Relaxed surfaces of LaZr2N3 (P63/mmc)

Miller indices refer to the conventional cell with roughly a = 3.3 Å, c = 17.1 Å. A slab's termination, or an adsorbate's site, needn't be the most stable one. Unless it was free, the lattice is the bulk crystal's, which may come from another functional.

A (10-12) slab (8 La, 24 N and 16 Zr atoms), relaxed in r2SCAN:
48
Lattice="3.3202 0 0 0 18.1624 0 0 0 29.049" pbc="T T F"
N 1.66 13.488 8.177
La 1.66 11.3 8.929
Zr 0 14.254 9.148
N 0 9.381 9.582
Zr 1.66 8.026 10.199
N 0 12.617 10.506
N 1.66 15.297 10.544
N 0 6.47 10.583
Zr 1.66 4.987 11.123
N 0 3.512 11.319
La 1.66 1.636 11.548
Zr 0 16.211 11.752
La 0 10.467 11.914
Zr 1.66 13.45 11.88
N 1.66 8.51 12.249
Zr 0 7.1 12.865
N 1.66 17.204 12.916
N 0 14.521 13.112
N 1.66 5.489 13.173
N 1.66 11.772 13.356
Zr 0 3.857 13.637
N 1.66 2.386 13.965
La 0 0.433 14.314
Zr 1.66 15.472 14.453
Zr 0 12.659 14.596
La 1.66 9.536 14.735
N 0 7.583 15.084
Zr 1.66 6.111 15.412
N 0 16.359 15.693
N 0 4.48 15.876
N 1.66 13.61 15.937
N 0 10.927 16.133
Zr 1.66 2.869 16.184
N 0 1.458 16.8
La 1.66 17.664 17.135
Zr 0 14.681 17.169
Zr 1.66 11.92 17.297
La 0 8.333 17.501
N 1.66 6.456 17.73
Zr 0 4.982 17.926
N 1.66 3.498 18.466
N 0 12.834 18.505
N 1.66 15.514 18.543
Zr 0 1.943 18.85
N 1.66 0.588 19.467
Zr 1.66 13.877 19.901
La 0 16.831 20.12
N 0 14.643 20.872

A (0001) slab (4 La, 12 N and 8 Zr atoms), relaxed in r2SCAN:
24
Lattice="3.3202 0 0 0 5.7507 0 0 0 32.8679" pbc="T T F"
La 0 5.57 8.108
N 1.66 0.876 9.563
N 0 3.93 9.727
Zr 0 1.947 10.704
Zr 1.66 4.757 10.879
N 0 0.05 12.137
N 1.66 2.869 12.125
Zr 1.66 0.997 13.463
Zr 0 3.853 13.489
N 0 1.937 14.653
N 1.66 4.811 14.657
La 0 0.029 16.428
La 1.66 2.904 16.44
N 0 1.936 18.211
N 1.66 4.813 18.215
Zr 1.66 0.978 19.378
Zr 0 3.873 19.405
N 1.66 2.926 20.73
N 0 5.745 20.742
Zr 0 1.882 21.989
Zr 1.66 4.822 22.164
N 1.66 1.054 23.141
N 0 3.752 23.305
La 1.66 2.695 24.76

A (10-10) slab (8 La, 24 N and 16 Zr atoms), relaxed in r2SCAN with the first 24 atoms held:
48
Lattice="3.3202 0 0 0 17.2279 0 0 0 30.0168" pbc="T T F"
N 1.66 2.511 12.612
N 1.66 6.103 12.612
Zr 1.66 9.957 12.612
Zr 1.66 15.885 12.612
N 0 0 13.571
La 0 4.307 13.571
N 0 8.614 13.571
La 0 12.921 13.571
Zr 1.66 1.343 14.529
Zr 1.66 7.271 14.529
N 1.66 11.125 14.529
N 1.66 14.717 14.529
N 0 2.511 15.488
N 0 6.103 15.488
Zr 0 9.957 15.488
Zr 0 15.885 15.488
N 1.66 0 16.446
La 1.66 4.307 16.446
N 1.66 8.614 16.446
La 1.66 12.921 16.446
Zr 0 1.343 17.405
Zr 0 7.271 17.405
N 0 11.125 17.405
N 0 14.717 17.405
La 0 12.921 7.842
N 1.66 11.165 8.859
N 1.66 14.677 8.859
Zr 0 10.04 9.827
Zr 0 15.802 9.827
La 1.66 12.921 10.732
N 1.66 8.62 10.751
N 1.66 17.222 10.751
N 0 11.109 11.625
N 0 14.733 11.625
Zr 0 1.232 11.813
Zr 0 7.382 11.813
Zr 1.66 9.846 18.204
Zr 1.66 15.996 18.204
N 1.66 2.495 18.391
N 1.66 6.119 18.391
N 0 0.006 19.265
La 0 4.307 19.285
N 0 8.608 19.265
Zr 1.66 1.426 20.19
Zr 1.66 7.188 20.19
N 0 2.551 21.158
N 0 6.063 21.158
La 1.66 4.307 22.175

A (10-14) slab (10 La, 30 N and 20 Zr atoms), relaxed in r2SCAN:
60
Lattice="3.3202 0 0 0 20.7143 0 0 0 26.9027" pbc="T T F"
Zr 1.66 0.274 8.057
N 0 16.255 8.263
La 0 3.831 8.493
La 0 13.996 8.495
N 1.66 11.907 8.586
N 1.66 5.726 8.813
N 1.66 8.8 8.775
Zr 0 10.437 8.795
N 1.66 19.165 8.88
Zr 0 7.223 8.954
N 0 1.013 9.169
Zr 1.66 16.939 9.279
Zr 0 19.61 10.336
N 1.66 14.856 10.38
N 0 10.385 10.898
La 1.66 2.027 10.968
Zr 1.66 5.488 11.109
N 0 7.189 11.096
Zr 1.66 8.847 11.104
La 1.66 12.392 11.076
N 0 17.503 11.084
N 0 4.027 11.172
N 1.66 20.14 11.739
Zr 0 15.362 11.849
Zr 1.66 18.071 12.638
N 0 13.335 12.819
La 0 0.394 13.429
Zr 0 7.216 13.415
N 1.66 8.728 13.356
N 1.66 2.407 13.547
Zr 0 3.919 13.488
N 1.66 5.568 13.451
La 0 10.741 13.474
N 1.66 15.925 13.451
N 0 18.514 14.084
Zr 1.66 13.778 14.265
Zr 0 16.487 15.054
N 1.66 11.71 15.164
N 0 7.108 15.731
Zr 1.66 2.288 15.799
N 0 3.947 15.807
Zr 1.66 5.648 15.794
N 0 14.347 15.819
La 1.66 19.457 15.827
La 1.66 9.108 15.935
N 0 0.75 16.005
N 1.66 16.994 16.523
Zr 0 12.24 16.566
Zr 1.66 14.911 17.624
N 0 10.122 17.734
Zr 0 3.913 17.949
N 1.66 12.684 18.023
Zr 0 0.699 18.108
N 1.66 2.336 18.128
N 1.66 5.409 18.089
N 1.66 19.942 18.317
La 0 7.305 18.409
La 0 17.854 18.408
N 0 15.594 18.64
Zr 1.66 10.861 18.846

A (20-21) slab (16 La, 48 N and 32 Zr atoms), relaxed in r2SCAN with the first 59 atoms held:
96
Lattice="3.3202 0 0 1.6601 34.5756 0 0 0 31.0116" pbc="T T F"
Zr 3.32 18.188 12.11
La 1.66 29.805 12.118
Zr 1.66 9.524 12.349
N 1.66 34.097 12.476
Zr 3.32 24.095 12.603
La 3.32 3.814 12.834
Zr 1.66 15.431 12.842
N 3.32 27.936 12.924
N 3.32 8.106 13.193
N 1.66 19.272 13.163
N 3.32 31.515 13.223
Zr 1.66 0.78 13.543
N 1.66 22.851 13.461
La 3.32 12.398 13.551
Zr 1.66 26.692 13.782
N 3.32 16.69 13.909
Zr 1.66 6.688 14.036
La 3.32 20.982 14.267
Zr 1.66 32.6 14.275
N 1.66 10.529 14.357
N 3.32 1.865 14.595
N 3.32 25.274 14.625
N 1.66 14.108 14.655
N 3.32 5.444 14.894
Zr 1.66 17.949 14.976
La 3.32 29.566 14.983
Zr 3.32 9.285 15.215
N 3.32 33.858 15.342
Zr 1.66 23.856 15.469
La 1.66 3.575 15.7
Zr 3.32 15.192 15.708
N 1.66 27.697 15.789
N 3.32 19.033 16.028
N 1.66 7.867 16.058
N 1.66 31.276 16.088
N 3.32 22.612 16.327
Zr 3.32 0.541 16.408
La 1.66 12.159 16.416
Zr 3.32 26.453 16.647
N 1.66 16.451 16.774
Zr 3.32 6.449 16.901
La 1.66 20.743 17.133
Zr 3.32 32.36 17.14
N 3.32 10.289 17.222
N 1.66 1.626 17.461
N 3.32 13.869 17.521
N 1.66 25.035 17.491
N 1.66 5.205 17.759
Zr 3.32 17.71 17.841
La 1.66 29.327 17.849
Zr 1.66 9.046 18.08
N 1.66 33.619 18.207
Zr 3.32 23.617 18.334
La 3.32 3.336 18.565
Zr 1.66 14.953 18.573
N 3.32 27.458 18.655
N 3.32 7.628 18.923
N 1.66 18.794 18.893
N 3.32 31.037 18.953
La 3.32 12.906 7.84
N 1.66 11.081 8.708
N 1.66 14.553 8.994
La 3.32 30.047 9.258
Zr 3.32 9.868 9.58
Zr 3.32 15.606 10.053
N 1.66 28.201 10.135
N 1.66 8.388 10.364
N 1.66 31.698 10.421
La 1.66 12.656 10.728
Zr 3.32 27.005 11.016
N 1.66 16.975 11.053
Zr 3.32 7.046 11.31
N 3.32 10.773 11.466
Zr 3.32 32.752 11.495
N 3.32 14.383 11.762
N 1.66 25.477 11.769
N 1.66 5.75 11.963
Zr 1.66 0.364 19.23
N 1.66 22.384 19.218
Zr 1.66 26.117 19.35
N 3.32 16.178 19.625
Zr 1.66 6.143 19.661
Zr 1.66 32.251 19.847
La 3.32 20.504 19.953
N 3.32 24.789 20.305
N 3.32 1.485 20.362
N 3.32 4.951 20.549
Zr 1.66 17.56 20.614
N 3.32 33.373 20.913
Zr 1.66 23.303 21.1
La 1.66 3.132 21.602
N 3.32 18.606 21.68
Zr 3.32 0.173 22.031
N 3.32 22.093 21.968
N 1.66 1.141 22.805
La 1.66 20.255 22.834

A (11-28) slab (16 La, 48 N and 32 Zr atoms), relaxed in r2SCAN:
96
Lattice="5.7507 0 0 0 21.7527 0 0 0 25.833" pbc="T T F"
Zr 2.229 0.89 8.001
Zr 3.522 11.767 8.001
La 2.842 4.769 8.135
La 2.909 15.645 8.135
N 3.641 6.796 8.275
N 2.109 17.673 8.275
N 2.708 9.957 8.509
N 3.043 20.833 8.509
N 3.797 1.922 8.649
N 1.954 12.799 8.649
Zr 2.018 7.881 9.015
Zr 3.733 18.757 9.015
N 1.007 5.901 9.355
Zr 0.954 10.867 9.376
N 4.743 16.777 9.355
Zr 4.797 21.744 9.376
La 5.718 3.455 9.484
La 0.033 14.331 9.484
N 1.027 0.999 9.731
N 4.723 11.875 9.731
N 0.066 8.861 9.784
N 5.685 19.737 9.784
Zr 4.846 6.823 9.997
Zr 0.904 17.699 9.997
Zr 3.868 9.879 10.496
Zr 1.883 20.755 10.496
N 3.839 4.851 10.577
N 1.911 15.728 10.577
La 2.884 2.466 10.92
La 2.867 13.342 10.92
N 2.882 7.842 10.979
N 2.869 18.718 10.979
N 1.878 10.858 11.242
N 3.873 21.734 11.242
Zr 1.938 5.758 11.411
Zr 3.813 16.634 11.411
N 0.945 3.835 11.922
Zr 0.93 8.881 11.886
N 4.806 14.712 11.922
Zr 4.821 19.757 11.886
La 0.03 1.407 12.253
N 5.749 6.829 12.26
La 5.721 12.283 12.253
N 0.002 17.705 12.26
N 4.785 9.828 12.566
N 0.966 20.704 12.566
Zr 4.814 4.753 12.712
Zr 0.937 15.629 12.712
Zr 3.812 7.878 13.121
Zr 1.938 18.754 13.121
N 3.841 2.803 13.267
N 1.91 13.679 13.267
La 2.905 0.348 13.58
N 2.877 5.802 13.573
La 2.845 11.224 13.58
N 2.873 16.679 13.573
Zr 1.946 3.75 13.947
N 1.93 8.795 13.911
Zr 3.805 14.627 13.947
N 3.82 19.672 13.911
Zr 0.937 6.873 14.422
Zr 4.813 17.749 14.422
N 0.997 1.773 14.591
N 4.753 12.649 14.591
N 5.744 4.789 14.854
La 5.742 10.165 14.913
N 0.007 15.665 14.854
La 0.008 21.041 14.913
Zr 4.758 2.752 15.337
N 4.787 7.78 15.256
Zr 0.993 13.628 15.337
N 0.964 18.656 15.256
Zr 3.78 5.808 15.836
Zr 1.971 16.684 15.836
N 2.81 3.77 16.049
N 2.941 14.646 16.049
N 3.903 0.756 16.102
N 1.848 11.632 16.102
La 2.908 9.176 16.349
La 2.842 20.053 16.349
Zr 1.921 1.763 16.457
N 1.868 6.73 16.478
Zr 3.829 12.64 16.457
N 3.883 17.606 16.478
Zr 0.858 4.75 16.818
Zr 4.893 15.627 16.818
N 4.829 10.709 17.184
N 0.922 21.585 17.184
N 0.168 2.674 17.324
N 5.583 13.551 17.324
N 4.985 5.834 17.558
N 0.766 16.711 17.558
La 0.034 7.862 17.698
La 5.717 18.738 17.698
Zr 5.105 0.864 17.832
Zr 0.646 11.74 17.832

A (11-29) slab (18 La, 54 N and 36 Zr atoms), relaxed in r2SCAN with the first 41 atoms held:
108
Lattice="5.7507 0 0 2.8754 22.8041 0 0 0 27.0656" pbc="T T F"
Zr 3.834 3.172 11.582
La 5.751 18.444 11.643
N 6.709 20.889 11.566
Zr 6.709 10.913 11.704
N 6.709 16 11.721
N 2.875 1.069 11.957
N 1.917 8.943 12.193
Zr 1.917 14.03 12.21
N 1.917 4.054 12.348
La 2.875 6.498 12.27
Zr 4.792 21.771 12.331
N 2.875 11.928 12.584
Zr 0.958 2.084 12.837
N 3.834 19.801 12.82
La 2.875 17.357 12.897
Zr 3.834 9.825 12.958
N 3.834 14.912 12.975
N 2.875 22.786 13.211
N 4.792 7.855 13.447
La 5.751 5.411 13.524
Zr 4.792 12.942 13.464
N 4.792 2.966 13.602
Zr 7.668 20.683 13.585
N 5.751 10.84 13.838
Zr 3.834 0.996 14.091
N 6.709 18.713 14.074
Zr 6.709 8.738 14.212
N 6.709 13.825 14.229
La 5.751 16.269 14.151
N 5.751 21.698 14.465
N 1.917 6.768 14.701
Zr 1.917 11.855 14.718
La 2.875 4.323 14.778
Zr 4.792 19.596 14.839
N 1.917 1.879 14.856
N 2.875 9.752 15.092
N 3.834 17.626 15.328
Zr 3.834 22.713 15.345
La 2.875 15.181 15.406
Zr 3.834 7.65 15.466
N 3.834 12.737 15.483
Zr 6.395 6.233 7.967
N 5.582 4.362 8.31
La 5.79 10.055 8.365
N 4.987 12.083 8.577
Zr 5.089 17.136 8.589
N 4.842 7.246 8.691
Zr 4.653 2.294 8.796
N 5.904 15.278 8.956
La 5.804 20.941 9.049
N 3.764 0.341 9.063
Zr 3.841 5.293 9.257
Zr 6.607 13.141 9.342
N 6.659 18.114 9.311
N 2.932 3.215 9.497
N 1.869 11.158 9.639
N 1.857 6.241 9.688
La 2.915 8.699 9.663
Zr 7.654 16.14 9.868
Zr 1.982 1.162 10
N 2.799 14.091 10.154
Zr 0.995 4.157 10.278
Zr 3.785 12.026 10.297
N 3.892 17.098 10.326
La 2.864 19.577 10.302
N 3.904 21.956 10.266
N 5.712 2.145 10.702
N 4.793 10.037 10.815
Zr 4.744 15.078 10.934
La 5.767 7.639 11.013
Zr 4.88 0.035 11.063
N 4.767 5.166 11.133
N 5.744 13.02 11.302
N 2.856 20.594 15.763
N 4.777 5.653 15.91
La 5.766 3.174 16.013
Zr 4.815 10.796 15.961
N 4.78 0.78 16.213
Zr 7.587 18.523 16.158
N 5.773 8.664 16.365
Zr 1.015 6.596 16.723
N 6.724 16.536 16.696
Zr 6.646 21.607 16.748
La 5.762 14.111 16.76
N 6.732 11.661 16.85
N 5.649 19.531 16.888
Zr 4.695 17.487 17.209
N 1.87 4.566 17.326
La 2.915 2.117 17.398
Zr 2.003 9.642 17.354
N 4.735 22.475 17.402
N 2.966 7.589 17.527
N 3.763 15.501 17.698
Zr 3.696 20.47 17.721
Zr 3.855 5.534 17.78
N 3.917 10.51 18.035
La 2.908 12.98 17.992
N 3.001 18.382 18.081
N 4.86 3.55 18.346
Zr 4.919 8.537 18.316
Zr 2.067 16.236 18.478
N 7.841 21.56 18.469
La 5.789 0.779 18.683
N 5.614 6.4 18.694
N 7.012 14.334 18.871
Zr 0.672 4.543 19.064
N 6.544 9.62 19.092
La 5.773 11.632 19.251

A (11-29) slab (18 La, 54 N and 36 Zr atoms), relaxed in r2SCAN with the first 40 atoms held:
108
Lattice="5.7507 0 0 2.8754 22.8041 0 0 0 26.6914" pbc="T T F"
N 2.875 22.786 11.346
N 4.792 7.855 11.582
Zr 4.792 12.942 11.599
N 4.792 2.966 11.738
La 5.751 5.411 11.66
Zr 7.668 20.683 11.721
N 5.751 10.84 11.974
Zr 3.834 0.996 12.226
N 6.709 18.713 12.21
Zr 6.709 8.738 12.348
La 5.751 16.269 12.287
N 6.709 13.825 12.365
N 5.751 21.698 12.601
N 1.917 6.768 12.837
La 2.875 4.323 12.914
Zr 1.917 11.855 12.853
N 1.917 1.879 12.992
Zr 4.792 19.596 12.975
N 2.875 9.752 13.228
La 2.875 15.181 13.541
N 3.834 17.626 13.464
Zr 3.834 22.713 13.481
Zr 3.834 7.65 13.602
N 3.834 12.737 13.619
N 2.875 20.61 13.855
N 4.792 5.68 14.091
Zr 4.792 10.767 14.108
N 4.792 0.791 14.246
La 5.751 3.235 14.168
Zr 7.668 18.508 14.229
N 5.751 8.665 14.482
N 6.709 16.538 14.718
Zr 6.709 21.625 14.735
La 5.751 14.094 14.795
Zr 0.958 6.562 14.856
N 6.709 11.649 14.873
N 5.751 19.523 15.109
N 1.917 4.592 15.345
La 2.875 2.148 15.422
Zr 1.917 9.679 15.362
La 2.86 8.942 7.82
N 2.087 10.968 7.969
Zr 2.209 16.061 7.996
Zr 1.753 1.112 8.205
N 1.707 6.343 8.252
N 3.015 14.198 8.367
La 2.88 19.865 8.426
N 3.746 22.079 8.495
Zr 0.997 4.41 8.58
Zr 3.708 12.052 8.742
N 3.776 17.045 8.715
N 5.857 2.135 8.91
N 4.712 10.082 9.029
La 5.727 7.616 9.085
N 4.924 5.059 9.342
Zr 4.77 15.057 9.281
Zr 4.826 0.11 9.385
N 5.66 13.005 9.539
Zr 4 3.127 9.71
Zr 6.628 10.948 9.703
N 6.759 16.028 9.725
La 5.721 18.491 9.661
N 6.772 20.884 9.658
N 2.837 1.064 10.105
N 1.897 8.94 10.226
La 2.91 6.501 10.348
Zr 1.863 13.998 10.338
N 1.949 4.111 10.454
Zr 4.865 21.754 10.47
N 2.854 11.931 10.694
N 3.822 19.809 10.84
Zr 1.015 2.105 11.008
La 2.859 17.428 11.047
Zr 3.81 9.804 11.102
N 3.85 14.935 11.149
Zr 4.796 17.402 15.404
N 4.795 22.523 15.619
N 2.894 7.575 15.766
N 3.794 15.378 15.977
Zr 3.769 20.584 16.003
Zr 3.887 5.517 16.125
La 2.84 12.958 16.082
N 3.85 10.558 16.226
N 2.915 18.426 16.383
N 4.737 3.496 16.742
La 5.77 1.025 16.783
Zr 4.865 8.564 16.757
N 7.599 21.434 16.804
N 5.839 6.509 16.92
Zr 7.576 16.278 16.924
Zr 6.658 19.462 17.029
N 6.573 14.416 17.108
Zr 0.975 4.46 17.197
N 6.783 9.423 17.429
La 5.789 11.903 17.389
N 5.708 17.389 17.52
Zr 2.042 7.46 17.724
N 1.977 2.477 17.758
Zr 4.634 15.106 17.906
N 4.919 20.285 17.955
La 5.709 22.482 18.048
N 2.733 5.323 18.109
N 4.016 13.112 18.175
Zr 3.997 18.255 18.247
Zr 3.542 3.464 18.477
N 3.661 8.546 18.491
La 2.891 10.575 18.635
N 3.123 16.455 18.615
